Relaxed crystal structures

CaDyScSe4 (P2/m), relaxed in r2SCAN:
{"group": "P2/m", "cell": {"a": 6.94, "b": 4.021, "c": 7.167, "beta": 107.26}, "sites": [["Ca", "1a", 0, 0, 0], ["Dy", "1g", 0.5, 0, 0.5], ["Sc", "1f", 0, 0.5, 0.5], ["Se", "2m", 0.2261, 0, 0.7196], ["Se", "2n", 0.2509, 0.5, 0.2642]]}

CaDyScSe4 (Pnma), relaxed in r2SCAN:
{"group": "Pnma", "cell": {"a": 13.262, "b": 3.963, "c": 13.516}, "sites": [["Ca", "4c", 0.3692, 0.25, 0.0861], ["Dy", "4c", 0.3474, 0.75, 0.8], ["Sc", "4c", 0.1049, 0.25, 0.9263], ["Se", "4c", 0.0286, 0.25, 0.1175], ["Se", "4c", 0.2349, 0.75, 0.9804], ["Se", "4c", 0.2047, 0.25, 0.7453], ["Se", "4c", 0.4674, 0.25, 0.8857]]}

ZnScGaO4 (P4122), relaxed in r2SCAN:
{"group": "P4_122", "cell": {"a": 6.036, "c": 8.509}, "sites": [["Sc", "4a", 0, 0.2609, 0], ["Ga", "4b", 0.5, 0.2599, 0], ["Zn", "4c", 0.2501, 0.2501, 0.375], ["O", "8d", 0.9728, 0.7411, 0.2537], ["O", "8d", 0.5118, 0.2619, 0.233]]}
